Relaxed structures from a DFT study of a Ta vacancy in a stack of monoclinic HfO2(001) between TaC(001) electrodes

They can include metastable forms and reference structures, such as a clean host or a free molecule. Learned potentials proposed many of the starting structures, and made any amorphous part.

A periodic cell (C65Hf60O120Ta64), relaxed in r2SCAN:
309
Lattice="11.465 0 0 0.1213 11.555 0 0.0955 0.932 28.1631" pbc="T T T"
Ta 11.402 0.474 0.036
C 10.913 2.717 0.029
C 3.874 3.554 0.017
C 8.344 4.501 0.002
Ta 3.414 5.722 0.044
Ta 5.209 8.563 0.04
Ta 9.806 9.379 0.009
C 9.19 0.066 0.076
Ta 4.27 1.346 0.071
Ta 8.826 2.335 0.086
Ta 1.646 3.151 0.088
Ta 6.131 3.957 0.09
Ta 7.981 6.692 0.06
Ta 0.903 7.585 0.053
C 4.904 10.709 0.095
Ta 7.14 11.206 0.102
Ta 10.552 4.982 0.192
Ta 5.668 6.225 2.142
C 11.387 0.49 2.226
Ta 2.111 0.908 2.197
C 4.339 1.366 2.229
Ta 6.578 1.86 2.211
C 1.699 3.146 2.229
Ta 3.947 3.575 2.248
Ta 8.275 4.54 2.236
C 10.543 4.939 2.222
Ta 1.348 5.387 2.25
C 3.502 5.811 2.216
C 7.908 6.713 2.231
C 0.881 7.596 2.23
Ta 3.076 8.06 2.217
C 5.3 8.488 2.207
Ta 7.534 8.9 2.168
C 9.719 9.38 2.218
Ta 0.456 9.826 2.235
C 2.672 10.258 2.213
C 7.098 11.156 2.239
C 8.758 2.274 2.261
Ta 10.925 2.665 2.273
C 6.123 4.044 2.268
Ta 10.145 7.204 2.255
Ta 4.867 10.718 2.269
Ta 9.335 11.568 2.261
C 2.137 0.93 4.439
Ta 4.345 1.37 4.45
C 3.916 3.595 4.444
Ta 10.522 4.913 4.376
Ta 3.533 5.835 4.446
C 3.088 8.027 4.418
C 0.467 9.822 4.443
C 4.883 10.707 4.443
C 9.304 11.603 4.444
Ta 11.41 0.511 4.465
C 6.55 1.829 4.46
Ta 8.751 2.295 4.5
C 10.975 2.711 4.485
Ta 1.686 3.174 4.452
Ta 6.156 4.069 4.477
C 8.34 4.495 4.521
C 1.299 5.366 4.46
C 5.707 6.268 4.45
Ta 7.883 6.723 4.468
C 10.124 7.153 4.492
Ta 0.887 7.55 4.485
Ta 5.306 8.482 4.464
C 7.509 8.934 4.453
Ta 9.718 9.366 4.488
Ta 2.661 10.238 4.47
Ta 7.095 11.134 4.452
Ta 3.884 3.574 6.641
C 10.61 4.898 6.581
Ta 3.066 7.99 6.613
Ta 0.413 9.77 6.643
Ta 4.912 10.753 6.615
C 7.095 11.18 6.648
Ta 9.311 11.612 6.623
C 11.416 0.478 6.671
Ta 2.175 0.953 6.669
C 4.349 1.383 6.664
Ta 6.516 1.876 6.711
C 8.778 2.281 6.693
Ta 10.99 2.78 6.71
C 1.711 3.153 6.694
C 6.139 4.053 6.673
Ta 1.22 5.34 6.697
C 3.519 5.815 6.671
Ta 5.779 6.225 6.742
C 7.904 6.759 6.66
Ta 10.111 7.086 6.723
C 0.863 7.566 6.683
C 5.292 8.495 6.665
Ta 7.569 8.967 6.73
C 9.723 9.381 6.676
C 2.673 10.24 6.662
Ta 8.435 4.549 6.878
C 9.435 5.46 8.496
Ta 2.666 10.142 8.725
Ta 0.119 0.446 8.812
Ta 8.872 2.11 8.83
Ta 5.923 3.979 8.831
Ta 0.911 7.492 8.837
C 3.057 7.99 8.839
Ta 5.219 8.546 8.79
Ta 9.776 9.622 8.834
Ta 7.037 11.197 8.803
C 9.352 11.645 8.85
C 2.198 0.911 8.933
Ta 4.274 1.288 8.853
C 6.554 1.86 8.944
Ta 1.693 3.255 8.886
C 3.898 3.597 8.866
C 1.391 5.368 8.927
Ta 3.5 5.862 8.863
Ta 7.77 6.89 8.859
C 0.473 9.802 8.881
C 4.863 10.688 8.917
C 5.713 6.236 9.007
C 7.547 9.025 9.002
C 10.967 2.61 9.094
C 10.09 6.43 9.143
O 8.586 2.628 10.822
O 7.861 6.284 10.892
O 0.147 7.701 10.862
O 4.48 1.488 10.951
O 3.746 5.659 11.044
O 5.73 8.408 10.958
O 9.662 9.875 11.034
O 0.99 11.706 10.988
Hf 6.536 1.936 11.105
O 1.618 2.98 11.146
O 6.09 4 11.081
O 7.147 11.45 11.062
Hf 10.49 3.061 11.227
Hf 5.812 6.027 11.173
Hf 7.599 9.509 11.226
O 2.907 8.811 11.253
Hf 9.781 6.759 11.499
Hf 2.612 1.071 11.649
O 10.422 4.942 12.014
Hf 10.975 10.997 12.037
Hf 2.661 4.409 12.22
Hf 1.473 7.987 12.246
O 10.371 1.374 12.42
Hf 4.49 9.107 12.385
O 8.432 8.17 12.513
O 3.634 10.947 12.616
O 1.684 6.074 12.726
O 3.24 2.509 13.151
O 5.394 7.22 13.186
O 0.757 9.683 13.162
O 6.419 9.805 13.273
O 1.494 0.65 13.496
O 10.989 7.379 13.452
O 5.945 1.523 13.57
O 8.631 2.904 13.553
O 4.167 4.836 13.635
O 1.14 3.922 13.805
O 8.065 6.053 13.883
O 3.188 8.486 13.868
O 10.095 10.835 13.902
Hf 7.278 7.849 14.169
Hf 9.443 1.289 14.362
Hf 4.892 3.075 14.398
Hf 0.342 5.728 14.38
Hf 2.449 10.553 14.362
Hf 6.224 11.344 14.697
Hf 1.655 2.25 14.756
Hf 8.424 4.391 14.833
Hf 4.072 6.646 14.799
Hf 10.792 9.074 14.785
O 11.13 1.89 15.173
O 6.468 4.012 15.248
O 8.844 8.646 15.202
O 4.272 11.048 15.173
O 2.008 6.353 15.264
O 8.109 11.742 15.519
O 10.405 4.747 15.605
O 1.246 9.415 15.74
O 3.542 2.468 15.769
O 5.934 7.024 15.764
O 6.559 9.596 16.022
O 2.044 11.872 16.05
O 8.872 2.56 16.125
O 11.206 7.219 16.083
O 4.268 5.03 16.242
O 5.754 1.033 16.439
O 3.624 7.872 16.523
O 1.28 3.288 16.596
O 10.446 10.143 16.58
O 8.165 5.448 16.706
Hf 8.434 9.789 16.946
Hf 3.794 0.566 17.01
Hf 10.735 2.909 17.013
Hf 1.629 7.524 17.002
Hf 6.151 5.201 17.086
Hf 7.497 1.59 17.344
Hf 9.883 6.236 17.409
Hf 5.342 8.515 17.377
Hf 0.744 10.815 17.399
Hf 2.996 3.947 17.465
O 11.17 1.07 17.75
O 8.918 8.001 17.795
O 4.425 10.335 17.799
O 6.635 3.386 17.869
O 2.108 5.769 17.891
O 10.796 4.558 18.341
O 8.529 11.475 18.255
O 3.852 2.21 18.36
O 6.228 6.838 18.426
O 1.676 9.145 18.38
O 7.015 9.402 18.647
O 2.441 11.693 18.618
O 9.257 2.483 18.671
O 11.573 7.11 18.726
O 4.725 4.75 18.828
O 6.452 1.245 19.183
O 4.263 8.193 19.212
O 11.215 10.531 19.248
O 1.933 3.627 19.263
O 8.877 5.93 19.326
Hf 10.099 0.759 19.579
Hf 3.336 10.004 19.613
Hf 5.611 3.058 19.695
Hf 1.042 5.443 19.669
Hf 7.907 7.724 19.662
Hf 2.364 1.768 19.98
Hf 9.33 4.097 20.023
Hf 7.076 11.019 20.017
Hf 4.788 6.451 20.113
Hf 0.158 8.73 20.094
O 0.354 1.488 20.37
O 9.62 8.522 20.38
O 5.076 10.701 20.428
O 2.795 6.057 20.528
O 7.352 3.672 20.552
O 4.242 2.074 20.936
O 8.948 11.28 20.895
O 11.206 4.376 20.971
O 2.066 9.012 21.047
O 6.677 6.667 21.078
O 2.772 11.477 21.193
O 9.562 2.193 21.252
O 7.328 9.176 21.276
O 0.544 6.824 21.372
O 5.148 4.471 21.543
O 1.99 2.784 21.837
O 4.391 7.595 21.834
O 6.71 12.179 21.875
O 9.013 4.94 21.975
O 11.24 9.724 21.98
Hf 11.443 2.472 22.245
Hf 4.694 11.8 22.191
Hf 2.441 7.176 22.311
Hf 9.189 9.491 22.265
Hf 7.062 4.745 22.381
Hf 8.287 1.426 22.636
Hf 3.65 3.468 22.619
Hf 10.781 5.711 22.703
Hf 1.54 10.524 22.669
O 9.635 7.467 22.791
Hf 6.133 8.145 22.763
O 3.116 5.42 23.139
O 0.579 12.277 23.08
O 5.282 10.081 23.176
O 4.528 1.862 23.516
O 7.238 3.04 23.508
O 9.147 11.286 23.474
O 0.211 4.035 23.558
O 6.927 6.342 23.716
O 2.422 8.831 23.722
O 3.223 11.416 23.7
O 9.931 2.147 23.858
O 7.834 8.999 23.881
O 1.032 6.66 24.048
O 4.964 7.917 24.427
O 2.777 3.329 24.535
O 9.816 5.39 24.612
Hf 8.8 7.123 24.637
O 0.594 10.343 24.6
Hf 4.063 9.766 24.804
Hf 10.702 11.814 24.81
Hf 2.266 5.244 25.03
Hf 3.26 1.457 25.184
Hf 0.688 8.437 25.152
O 10.301 8.17 25.279
Hf 10.633 3.55 25.407
Hf 6.79 2.718 25.91
Hf 5.694 6.684 25.888
Hf 7.628 10.158 25.867
O 7.262 12.168 25.913
O 11.385 1.658 25.987
O 6.218 4.761 26.004
O 3.618 6.33 26.001
O 4.783 2.145 26.126
O 8.777 3.16 26.132
O 0.922 4.36 26.129
O 7.574 7.742 26.108
O 5.598 9.794 26.076
O 9.637 10.642 26.068
O 3.141 11.176 26.09
C 2.236 1.872 27.996
C 6.67 2.733 28.132
C 5.754 7.145 28.072
C 3.196 8.965 28.08
C 7.621 9.91 28.078
C 0.574 10.763 28.093
C 1.355 6.302 28.157
C 10.216 8.097 28.155
Ta 2.741 11.204 28.153
